Relaxed structures from a DFT study of Mg on Ir's site at the 1/2⟨110⟩ edge dislocation in Ir (Fm-3m)

They can include metastable forms and reference structures, such as a clean host or a free molecule. Learned potentials proposed many of the starting structures, and made any amorphous part.

The defect in the dipole's cell (Ir743Mg), relaxed in PBEsol with the first 502 atoms held:
744
Lattice="42.242 0 0 0.0701 26.5451 2.3458 0 0 9.383" pbc="T T T"
Ir 19.674 1.133 0.743
Ir 2.668 1.22 0.73
Ir 16.853 1.278 0.72
Ir 5.489 1.352 0.706
Ir 8.315 1.439 0.677
Ir 11.181 1.449 0.669
Ir 14.026 1.4 0.69
Ir 28.224 7.383 0.734
Ir 25.526 7.457 0.736
Ir 22.84 7.565 0.741
Ir 41.702 7.654 0.747
Ir 30.897 0.72 0.81
Ir 33.708 0.748 0.805
Ir 28.086 0.762 0.802
Ir 36.507 0.834 0.788
Ir 25.286 0.861 0.784
Ir 22.484 0.992 0.763
Ir 39.303 0.955 0.769
Ir 42.103 1.085 0.75
Ir 20.177 7.7 0.76
Ir 2.107 7.796 0.775
Ir 17.555 7.863 0.803
Ir 4.707 7.96 0.83
Ir 7.276 8.044 0.896
Ir 9.841 8.022 0.949
Ir 12.414 8.031 0.931
Ir 14.977 8.009 0.867
Ir 6.8 3.602 1.431
Ir 9.733 3.622 1.377
Ir 12.665 3.618 1.392
Ir 26.747 3.003 1.547
Ir 23.969 3.109 1.533
Ir 37.836 3.08 1.538
Ir 21.181 3.238 1.515
Ir 40.616 3.198 1.523
Ir 1.162 3.329 1.503
Ir 18.383 3.382 1.49
Ir 3.962 3.468 1.474
Ir 15.565 3.534 1.456
Ir 24.257 9.728 1.515
Ir 21.604 9.854 1.529
Ir 21.813 16.566 1.547
Ir 29.52 2.937 1.554
Ir 32.292 2.931 1.555
Ir 35.063 2.984 1.55
Ir 18.97 10.005 1.554
Ir 3.313 10.1 1.57
Ir 5.931 10.223 1.606
Ir 13.737 10.248 1.623
Ir 16.351 10.158 1.589
Ir 8.541 10.271 1.633
Ir 11.137 10.272 1.638
Ir 19.172 16.71 1.567
Ir 16.514 16.827 1.579
Ir 5.818 16.881 1.584
Ir 8.494 16.936 1.588
Ir 11.169 16.945 1.59
Ir 13.844 16.908 1.586
Ir 8.284 5.759 2.011
Ir 11.192 5.761 1.983
Ir 14.15 5.728 2.069
Ir 17.116 5.632 2.23
Ir 5.264 5.703 2.182
Ir 30.916 5.138 2.314
Ir 25.435 5.249 2.306
Ir 28.178 5.171 2.312
Ir 33.652 5.159 2.313
Ir 36.393 5.227 2.308
Ir 39.138 5.327 2.3
Ir 22.684 5.359 2.296
Ir 41.892 5.447 2.288
Ir 19.923 5.49 2.277
Ir 2.424 5.579 2.26
Ir 22.99 12.017 2.301
Ir 20.355 12.164 2.323
Ir 23.235 18.714 2.306
Ir 20.597 18.867 2.339
Ir 21.048 25.434 2.341
Ir 40.864 25.39 2.347
Ir 1.424 25.523 2.329
Ir 4.221 25.648 2.309
Ir 18.241 25.573 2.321
Ir 7.017 25.749 2.291
Ir 15.44 25.696 2.301
Ir 9.823 25.798 2.282
Ir 12.638 25.779 2.285
Ir 17.726 12.317 2.352
Ir 4.569 12.395 2.368
Ir 15.094 12.433 2.383
Ir 7.204 12.476 2.398
Ir 9.835 12.503 2.415
Ir 12.462 12.49 2.409
Ir 17.926 18.993 2.353
Ir 4.428 19.056 2.357
Ir 7.128 19.131 2.358
Ir 15.235 19.091 2.356
Ir 9.832 19.166 2.358
Ir 12.534 19.152 2.358
Ir 26.69 25.154 2.39
Ir 23.864 25.29 2.364
Ir 6.901 1.404 3.036
Ir 12.611 1.437 3.022
Ir 9.741 1.451 3.015
Ir 26.686 0.806 3.139
Ir 35.109 0.785 3.143
Ir 23.885 0.924 3.119
Ir 37.904 0.892 3.124
Ir 40.702 1.019 3.105
Ir 21.08 1.062 3.099
Ir 1.263 1.153 3.086
Ir 18.266 1.205 3.077
Ir 4.078 1.289 3.065
Ir 15.44 1.345 3.052
Ir 26.874 7.415 3.08
Ir 24.181 7.507 3.083
Ir 21.505 7.63 3.094
Ir 0.788 7.722 3.104
Ir 18.86 7.777 3.123
Ir 3.413 7.877 3.145
Ir 21.742 14.33 3.109
Ir 19.109 14.479 3.132
Ir 16.465 14.604 3.149
Ir 19.435 21.139 3.143
Ir 2.979 21.211 3.135
Ir 5.723 21.307 3.128
Ir 13.938 21.339 3.125
Ir 16.682 21.254 3.132
Ir 8.463 21.368 3.123
Ir 11.2 21.38 3.123
Ir 29.49 0.733 3.153
Ir 32.305 0.725 3.155
Ir 16.264 7.949 3.179
Ir 5.994 8.019 3.209
Ir 13.695 8.034 3.247
Ir 5.849 14.661 3.157
Ir 8.505 14.715 3.168
Ir 11.159 14.723 3.171
Ir 13.813 14.687 3.163
Ir 25.017 20.865 3.222
Ir 22.2 21.005 3.166
Ir 8.557 8.041 3.273
Ir 11.129 8.018 3.297
Ir 8.262 3.624 3.741
Ir 11.193 3.619 3.722
Ir 19.783 3.308 3.849
Ir 2.56 3.398 3.836
Ir 5.374 3.54 3.803
Ir 16.979 3.456 3.82
Ir 14.134 3.597 3.773
Ir 30.906 2.926 3.9
Ir 28.134 2.964 3.897
Ir 33.677 2.951 3.899
Ir 36.449 3.028 3.89
Ir 25.36 3.052 3.886
Ir 39.225 3.137 3.877
Ir 22.576 3.172 3.871
Ir 42.009 3.262 3.859
Ir 25.59 9.676 3.856
Ir 22.928 9.787 3.867
Ir 20.285 9.927 3.886
Ir 2.001 10.024 3.9
Ir 17.659 10.085 3.916
Ir 4.623 10.17 3.934
Ir 23.126 16.487 3.878
Ir 20.495 16.641 3.904
Ir 4.482 16.838 3.927
Ir 17.845 16.773 3.92
Ir 7.156 16.914 3.933
Ir 9.832 16.946 3.935
Ir 12.507 16.933 3.934
Ir 15.18 16.873 3.929
Ir 1.507 23.342 3.911
Ir 20.944 23.258 3.926
Ir 18.154 23.39 3.906
Ir 4.286 23.459 3.897
Ir 7.058 23.548 3.886
Ir 15.374 23.501 3.892
Ir 9.83 23.593 3.882
Ir 12.601 23.575 3.884
Ir 15.043 10.213 3.953
Ir 7.238 10.257 3.968
Ir 9.84 10.274 3.984
Ir 12.435 10.265 3.979
Ir 23.743 23.113 3.952
Ir 9.744 5.763 4.33
Ir 6.777 5.737 4.43
Ir 12.648 5.752 4.35
Ir 15.676 5.691 4.517
Ir 24.061 5.301 4.647
Ir 37.765 5.274 4.65
Ir 21.305 5.423 4.634
Ir 40.514 5.385 4.641
Ir 1.031 5.513 4.623
Ir 3.833 5.646 4.58
Ir 18.526 5.561 4.604
Ir 24.311 11.953 4.638
Ir 5.619 25.703 4.646
Ir 14.04 25.745 4.637
Ir 8.418 25.781 4.63
Ir 11.232 25.798 4.628
Ir 29.547 5.148 4.66
Ir 32.284 5.142 4.66
Ir 26.807 5.205 4.655
Ir 35.022 5.188 4.657
Ir 21.671 12.089 4.657
Ir 19.04 12.241 4.683
Ir 3.253 12.332 4.699
Ir 5.886 12.443 4.729
Ir 16.41 12.382 4.713
Ir 13.778 12.468 4.744
Ir 21.922 18.794 4.672
Ir 19.265 18.933 4.693
Ir 16.582 19.046 4.701
Ir 5.777 19.098 4.703
Ir 13.885 19.127 4.703
Ir 8.48 19.154 4.704
Ir 11.183 19.165 4.704
Ir 25.277 25.217 4.721
Ir 22.454 25.363 4.698
Ir 19.644 25.504 4.677
Ir 42.266 25.457 4.684
Ir 2.823 25.587 4.665
Ir 16.84 25.638 4.656
Ir 8.52 12.495 4.755
Ir 11.148 12.501 4.761
Ir 28.104 25.104 4.752
Ir 19.675 1.132 5.434
Ir 42.103 1.085 5.442
Ir 2.668 1.22 5.422
Ir 16.853 1.279 5.411
Ir 5.489 1.353 5.398
Ir 8.315 1.439 5.369
Ir 11.181 1.449 5.36
Ir 14.027 1.4 5.381
Ir 28.224 7.383 5.425
Ir 25.526 7.457 5.427
Ir 22.84 7.565 5.433
Ir 41.702 7.653 5.439
Ir 23.057 14.252 5.441
Ir 30.897 0.719 5.501
Ir 33.708 0.748 5.496
Ir 28.086 0.762 5.494
Ir 36.507 0.834 5.479
Ir 25.286 0.861 5.475
Ir 22.484 0.992 5.455
Ir 39.303 0.955 5.46
Ir 20.177 7.7 5.451
Ir 2.107 7.796 5.467
Ir 17.555 7.863 5.494
Ir 4.706 7.96 5.521
Ir 20.427 14.406 5.467
Ir 17.789 14.546 5.487
Ir 4.521 14.617 5.497
Ir 7.177 14.694 5.509
Ir 9.832 14.725 5.517
Ir 12.485 14.711 5.514
Ir 15.139 14.652 5.502
Ir 23.603 20.935 5.532
Ir 20.814 21.075 5.497
Ir 18.057 21.2 5.483
Ir 4.352 21.263 5.477
Ir 7.094 21.343 5.471
Ir 15.309 21.3 5.474
Ir 9.832 21.38 5.468
Ir 12.568 21.366 5.469
Ir 7.276 8.044 5.588
Ir 9.841 8.022 5.641
Ir 12.414 8.031 5.622
Ir 14.977 8.009 5.559
Ir 15.564 3.534 6.148
Ir 6.8 3.602 6.122
Ir 9.733 3.622 6.068
Ir 12.665 3.618 6.084
Ir 29.52 2.937 6.245
Ir 32.292 2.931 6.246
Ir 26.747 3.003 6.238
Ir 35.063 2.984 6.241
Ir 23.969 3.109 6.225
Ir 37.836 3.08 6.229
Ir 21.181 3.238 6.207
Ir 40.616 3.198 6.214
Ir 1.162 3.329 6.194
Ir 18.384 3.381 6.181
Ir 3.962 3.468 6.166
Ir 24.257 9.728 6.206
Ir 21.604 9.854 6.221
Ir 18.97 10.005 6.245
Ir 21.813 16.566 6.238
Ir 2.897 23.403 6.249
Ir 16.763 23.449 6.244
Ir 5.673 23.508 6.236
Ir 13.988 23.544 6.232
Ir 8.444 23.577 6.229
Ir 11.215 23.592 6.228
Ir 3.313 10.1 6.262
Ir 5.931 10.223 6.298
Ir 13.737 10.248 6.314
Ir 16.351 10.158 6.28
Ir 8.541 10.271 6.324
Ir 11.137 10.272 6.33
Ir 19.172 16.71 6.259
Ir 16.514 16.827 6.271
Ir 5.818 16.881 6.276
Ir 8.494 16.936 6.28
Ir 11.169 16.945 6.281
Ir 13.844 16.908 6.277
Ir 25.15 23.037 6.315
Ir 22.343 23.187 6.283
Ir 19.548 23.326 6.261
Ir 8.284 5.759 6.702
Ir 11.192 5.761 6.675
Ir 14.15 5.728 6.76
Ir 17.116 5.632 6.922
Ir 5.264 5.703 6.873
Ir 30.916 5.138 7.006
Ir 25.435 5.249 6.998
Ir 28.178 5.17 7.004
Ir 33.652 5.159 7.005
Ir 36.393 5.227 7
Ir 39.138 5.327 6.992
Ir 22.684 5.359 6.987
Ir 41.892 5.447 6.98
Ir 19.923 5.49 6.968
Ir 2.424 5.579 6.952
Ir 22.99 12.017 6.993
Ir 20.355 12.164 7.015
Ir 17.726 12.317 7.043
Ir 23.235 18.714 6.997
Ir 20.597 18.867 7.031
Ir 17.926 18.993 7.044
Ir 4.428 19.056 7.048
Ir 7.128 19.131 7.049
Ir 15.235 19.091 7.048
Ir 9.832 19.166 7.05
Ir 12.534 19.152 7.049
Ir 21.048 25.434 7.033
Ir 40.864 25.39 7.039
Ir 1.424 25.523 7.02
Ir 4.221 25.648 7.001
Ir 18.241 25.573 7.013
Ir 7.017 25.749 6.983
Ir 15.441 25.696 6.992
Ir 9.823 25.798 6.973
Ir 12.638 25.779 6.977
Ir 4.569 12.395 7.059
Ir 15.094 12.433 7.075
Ir 7.204 12.476 7.089
Ir 9.835 12.503 7.106
Ir 12.462 12.49 7.101
Ir 26.691 25.154 7.082
Ir 23.864 25.29 7.055
Ir 15.44 1.345 7.743
Ir 6.901 1.405 7.728
Ir 12.611 1.437 7.714
Ir 9.741 1.451 7.706
Ir 29.49 0.733 7.845
Ir 32.305 0.726 7.846
Ir 26.686 0.806 7.831
Ir 35.109 0.785 7.834
Ir 23.885 0.924 7.811
Ir 37.904 0.892 7.816
Ir 40.702 1.019 7.797
Ir 21.08 1.062 7.791
Ir 1.264 1.153 7.778
Ir 18.266 1.205 7.769
Ir 4.078 1.289 7.756
Ir 26.874 7.415 7.772
Ir 24.181 7.507 7.775
Ir 21.505 7.63 7.786
Ir 0.788 7.722 7.796
Ir 18.86 7.777 7.815
Ir 3.413 7.877 7.837
Ir 21.742 14.33 7.801
Ir 19.109 14.479 7.824
Ir 16.465 14.604 7.841
Ir 5.849 14.661 7.849
Ir 19.435 21.139 7.835
Ir 2.979 21.211 7.827
Ir 5.723 21.307 7.819
Ir 13.938 21.339 7.817
Ir 16.682 21.254 7.824
Ir 8.463 21.368 7.815
Ir 11.2 21.38 7.814
Ir 16.264 7.949 7.87
Ir 5.994 8.019 7.9
Ir 13.695 8.034 7.938
Ir 8.505 14.715 7.86
Ir 11.159 14.723 7.863
Ir 13.813 14.687 7.855
Ir 25.017 20.865 7.913
Ir 22.2 21.005 7.857
Ir 8.558 8.041 7.964
Ir 11.129 8.018 7.988
Ir 8.262 3.625 8.433
Ir 11.194 3.619 8.413
Ir 19.783 3.308 8.541
Ir 2.56 3.398 8.527
Ir 5.374 3.54 8.494
Ir 16.979 3.456 8.511
Ir 14.134 3.597 8.465
Ir 25.59 9.676 8.547
Ir 30.906 2.926 8.592
Ir 28.134 2.964 8.589
Ir 33.677 2.951 8.591
Ir 36.449 3.028 8.582
Ir 25.359 3.052 8.578
Ir 39.225 3.137 8.568
Ir 22.576 3.172 8.562
Ir 42.009 3.262 8.551
Ir 22.928 9.787 8.558
Ir 20.285 9.927 8.577
Ir 2.001 10.024 8.591
Ir 17.659 10.085 8.608
Ir 4.623 10.17 8.625
Ir 15.043 10.213 8.644
Ir 23.126 16.487 8.569
Ir 20.495 16.641 8.596
Ir 4.482 16.838 8.619
Ir 17.845 16.773 8.612
Ir 7.156 16.914 8.624
Ir 9.832 16.946 8.627
Ir 12.507 16.933 8.625
Ir 15.18 16.873 8.62
Ir 23.743 23.113 8.644
Ir 1.507 23.342 8.603
Ir 20.944 23.258 8.617
Ir 18.154 23.39 8.598
Ir 4.286 23.459 8.588
Ir 7.058 23.548 8.577
Ir 15.374 23.501 8.583
Ir 9.83 23.593 8.574
Ir 12.601 23.575 8.575
Ir 7.238 10.257 8.659
Ir 9.84 10.274 8.675
Ir 12.435 10.265 8.671
Ir 9.744 5.764 9.022
Ir 12.648 5.752 9.041
Ir 6.776 5.737 9.122
Ir 15.676 5.691 9.209
Ir 26.807 5.205 9.347
Ir 35.022 5.188 9.348
Ir 24.061 5.301 9.339
Ir 37.765 5.274 9.342
Ir 21.305 5.423 9.326
Ir 40.515 5.385 9.332
Ir 1.031 5.513 9.315
Ir 3.833 5.646 9.271
Ir 18.526 5.561 9.295
Ir 24.311 11.953 9.33
Ir 21.671 12.089 9.349
Ir 16.84 25.638 9.348
Ir 5.619 25.703 9.337
Ir 14.04 25.745 9.329
Ir 8.418 25.781 9.322
Ir 11.232 25.798 9.319
Ir 29.547 5.148 9.351
Ir 32.284 5.142 9.352
Ir 19.04 12.241 9.374
Ir 3.253 12.332 9.39
Ir 5.886 12.443 9.421
Ir 16.41 12.382 9.404
Ir 8.52 12.495 9.446
Ir 13.777 12.468 9.436
Ir 21.922 18.794 9.363
Ir 19.265 18.933 9.385
Ir 16.582 19.046 9.392
Ir 5.777 19.098 9.395
Ir 13.885 19.127 9.395
Ir 8.48 19.154 9.395
Ir 11.183 19.165 9.395
Ir 28.104 25.105 9.444
Ir 25.277 25.217 9.413
Ir 22.454 25.363 9.389
Ir 19.644 25.504 9.369
Ir 42.266 25.457 9.375
Ir 2.823 25.587 9.356
Ir 11.148 12.501 9.452
Ir 23.057 14.252 10.132
Ir 20.427 14.406 10.159
Ir 17.789 14.546 10.179
Ir 4.521 14.617 10.188
Ir 7.177 14.694 10.201
Ir 9.832 14.725 10.209
Ir 12.485 14.711 10.206
Ir 15.139 14.652 10.194
Ir 23.603 20.935 10.224
Ir 20.814 21.075 10.189
Ir 18.057 21.2 10.175
Ir 4.352 21.263 10.168
Ir 7.094 21.343 10.162
Ir 15.309 21.3 10.166
Ir 9.832 21.38 10.16
Ir 12.568 21.366 10.161
Ir 2.897 23.403 10.941
Ir 16.763 23.449 10.936
Ir 5.673 23.508 10.928
Ir 13.988 23.544 10.924
Ir 8.444 23.577 10.92
Ir 11.215 23.592 10.92
Ir 25.15 23.037 11.006
Ir 22.343 23.187 10.975
Ir 19.548 23.326 10.952
Ir 30.926 7.353 0.733
Ir 33.63 7.372 0.733
Ir 36.332 7.434 0.734
Ir 39.026 7.531 0.736
Ir 26.925 9.634 1.507
Ir 29.598 9.582 1.503
Ir 32.273 9.573 1.503
Ir 34.949 9.618 1.505
Ir 37.622 9.694 1.512
Ir 40.283 9.812 1.523
Ir 0.686 9.95 1.541
Ir 32.261 16.248 1.451
Ir 27.063 16.293 1.477
Ir 29.656 16.252 1.454
Mg 34.859 16.27 1.47
Ir 24.439 16.408 1.514
Ir 37.464 16.375 1.51
Ir 40.099 16.52 1.541
Ir 0.482 16.662 1.564
Ir 3.147 16.787 1.577
Ir 30.959 18.503 2.136
Ir 25.825 18.546 2.246
Ir 28.391 18.487 2.18
Ir 33.534 18.487 2.176
Ir 36.088 18.533 2.238
Ir 28.29 11.824 2.272
Ir 30.945 11.798 2.265
Ir 33.598 11.811 2.27
Ir 25.636 11.898 2.285
Ir 36.252 11.872 2.282
Ir 38.902 11.98 2.295
Ir 41.544 12.115 2.314
Ir 1.937 12.261 2.339
Ir 38.683 18.665 2.299
Ir 41.314 18.824 2.338
Ir 1.738 18.949 2.352
Ir 29.522 25.078 2.417
Ir 32.391 25.074 2.422
Ir 35.229 25.131 2.395
Ir 38.051 25.252 2.368
Ir 29.639 14.028 3.022
Ir 32.273 14.032 3.016
Ir 27.006 14.073 3.048
Ir 29.575 7.362 3.079
Ir 32.278 7.356 3.079
Ir 34.981 7.398 3.079
Ir 37.68 7.479 3.08
Ir 40.367 7.589 3.086
Ir 34.896 14.036 3.056
Ir 24.373 14.179 3.079
Ir 37.521 14.152 3.066
Ir 40.16 14.285 3.099
Ir 0.554 14.428 3.125
Ir 3.196 14.561 3.143
Ir 0.226 21.095 3.147
Ir 36.893 20.84 3.232
Ir 39.701 20.964 3.172
Ir 28.018 20.782 3.396
Ir 33.863 20.777 3.417
Ir 30.953 20.759 3.453
Ir 30.936 9.574 3.847
Ir 33.61 9.587 3.849
Ir 25.745 16.341 3.841
Ir 28.356 16.266 3.812
Ir 30.962 16.252 3.799
Ir 33.558 16.254 3.808
Ir 36.165 16.313 3.842
Ir 28.261 9.602 3.85
Ir 36.287 9.648 3.853
Ir 38.954 9.752 3.861
Ir 41.607 9.879 3.876
Ir 38.779 16.446 3.876
Ir 41.415 16.594 3.903
Ir 1.818 16.728 3.917
Ir 40.962 23.214 3.93
Ir 35.336 22.934 3.996
Ir 26.57 22.961 3.988
Ir 38.157 23.071 3.957
Ir 29.487 22.901 4.053
Ir 32.405 22.903 4.058
Ir 29.674 18.495 4.495
Ir 32.246 18.495 4.489
Ir 34.811 18.474 4.538
Ir 29.616 11.804 4.613
Ir 32.271 11.799 4.612
Ir 34.925 11.822 4.631
Ir 26.962 11.855 4.623
Ir 37.578 11.922 4.634
Ir 40.226 12.044 4.65
Ir 27.11 18.5 4.557
Ir 24.535 18.626 4.624
Ir 37.383 18.589 4.61
Ir 0.62 12.187 4.671
Ir 39.99 18.749 4.667
Ir 0.402 18.889 4.692
Ir 3.081 19.006 4.701
Ir 36.641 25.186 4.726
Ir 39.46 25.322 4.703
Ir 30.955 25.072 4.771
Ir 33.819 25.09 4.754
Ir 30.926 7.353 5.424
Ir 33.63 7.371 5.425
Ir 36.332 7.434 5.426
Ir 39.025 7.532 5.428
Ir 28.322 14.043 5.379
Ir 30.952 14.019 5.364
Ir 33.58 14.032 5.379
Ir 25.688 14.118 5.409
Ir 36.212 14.094 5.406
Ir 38.845 14.209 5.431
Ir 41.478 14.356 5.459
Ir 1.874 14.497 5.48
Ir 38.299 20.896 5.542
Ir 41.09 21.029 5.501
Ir 1.604 21.155 5.486
Ir 26.486 20.815 5.643
Ir 35.391 20.789 5.667
Ir 29.502 20.762 5.79
Ir 32.391 20.759 5.791
Ir 32.245 16.247 6.144
Ir 29.654 16.253 6.145
Ir 26.925 9.634 6.198
Ir 29.598 9.581 6.194
Ir 32.272 9.575 6.193
Ir 34.949 9.62 6.194
Ir 37.622 9.698 6.202
Ir 40.283 9.812 6.214
Ir 0.685 9.95 6.232
Ir 27.051 16.293 6.169
Ir 34.858 16.274 6.164
Ir 24.436 16.409 6.206
Ir 37.483 16.371 6.2
Ir 40.101 16.521 6.234
Ir 0.494 16.664 6.255
Ir 3.149 16.787 6.269
Ir 36.755 23.002 6.321
Ir 39.565 23.145 6.288
Ir 0.114 23.28 6.266
Ir 28.012 22.911 6.367
Ir 30.948 22.903 6.409
Ir 33.885 22.899 6.375
Ir 30.961 18.505 6.829
Ir 25.825 18.548 6.937
Ir 28.392 18.484 6.872
Ir 33.533 18.477 6.864
Ir 36.101 18.511 6.923
Ir 28.289 11.823 6.963
Ir 30.942 11.796 6.955
Ir 33.596 11.811 6.968
Ir 25.635 11.898 6.976
Ir 36.254 11.873 6.978
Ir 38.905 11.98 6.985
Ir 41.545 12.114 7.006
Ir 1.937 12.261 7.03
Ir 38.681 18.671 6.993
Ir 41.314 18.822 7.029
Ir 1.74 18.95 7.044
Ir 29.522 25.078 7.11
Ir 32.395 25.072 7.111
Ir 35.228 25.131 7.088
Ir 38.051 25.253 7.059
Ir 29.637 14.026 7.717
Ir 32.264 14.02 7.718
Ir 27.004 14.073 7.738
Ir 34.896 14.062 7.744
Ir 29.576 7.364 7.771
Ir 32.277 7.357 7.77
Ir 34.981 7.399 7.77
Ir 37.681 7.48 7.771
Ir 40.366 7.591 7.778
Ir 37.531 14.142 7.768
Ir 24.372 14.179 7.771
Ir 40.161 14.283 7.794
Ir 0.555 14.428 7.816
Ir 3.196 14.561 7.834
Ir 0.226 21.094 7.838
Ir 36.869 20.828 7.93
Ir 39.701 20.962 7.862
Ir 28.017 20.782 8.087
Ir 30.953 20.757 8.149
Ir 33.861 20.777 8.094
Ir 28.261 9.602 8.542
Ir 30.938 9.579 8.54
Ir 33.612 9.585 8.54
Ir 36.285 9.646 8.544
Ir 30.961 16.246 8.484
Ir 25.745 16.341 8.533
Ir 28.355 16.265 8.497
Ir 33.555 16.258 8.492
Ir 36.163 16.315 8.521
Ir 38.951 9.758 8.555
Ir 41.607 9.879 8.567
Ir 38.779 16.44 8.56
Ir 41.415 16.593 8.588
Ir 1.819 16.728 8.609
Ir 38.163 23.072 8.648
Ir 40.962 23.213 8.622
Ir 29.486 22.901 8.745
Ir 32.412 22.902 8.745
Ir 35.335 22.937 8.688
Ir 26.57 22.961 8.68
Ir 27.111 18.5 9.248
Ir 29.676 18.49 9.19
Ir 32.257 18.475 9.197
Ir 34.816 18.503 9.225
Ir 29.614 11.804 9.304
Ir 32.265 11.787 9.302
Ir 34.925 11.835 9.314
Ir 26.962 11.855 9.314
Ir 37.583 11.911 9.324
Ir 40.227 12.046 9.342
Ir 24.536 18.626 9.316
Ir 37.381 18.572 9.316
Ir 0.62 12.187 9.363
Ir 39.991 18.747 9.36
Ir 0.402 18.888 9.383
Ir 3.081 19.006 9.393
Ir 33.815 25.092 9.448
Ir 36.641 25.187 9.416
Ir 39.459 25.322 9.394
Ir 30.958 25.071 9.46
Ir 28.321 14.041 10.069
Ir 30.952 14.02 10.058
Ir 33.578 14.024 10.068
Ir 25.688 14.12 10.101
Ir 36.213 14.082 10.095
Ir 38.842 14.214 10.126
Ir 41.479 14.355 10.15
Ir 1.874 14.498 10.172
Ir 38.296 20.891 10.23
Ir 41.089 21.029 10.193
Ir 1.603 21.155 10.178
Ir 26.486 20.815 10.334
Ir 35.356 20.793 10.375
Ir 29.503 20.762 10.48
Ir 32.395 20.757 10.478
Ir 36.755 23.001 11.006
Ir 39.565 23.144 10.979
Ir 0.114 23.28 10.957
Ir 28.011 22.91 11.058
Ir 30.953 22.902 11.098
Ir 33.877 22.906 11.07
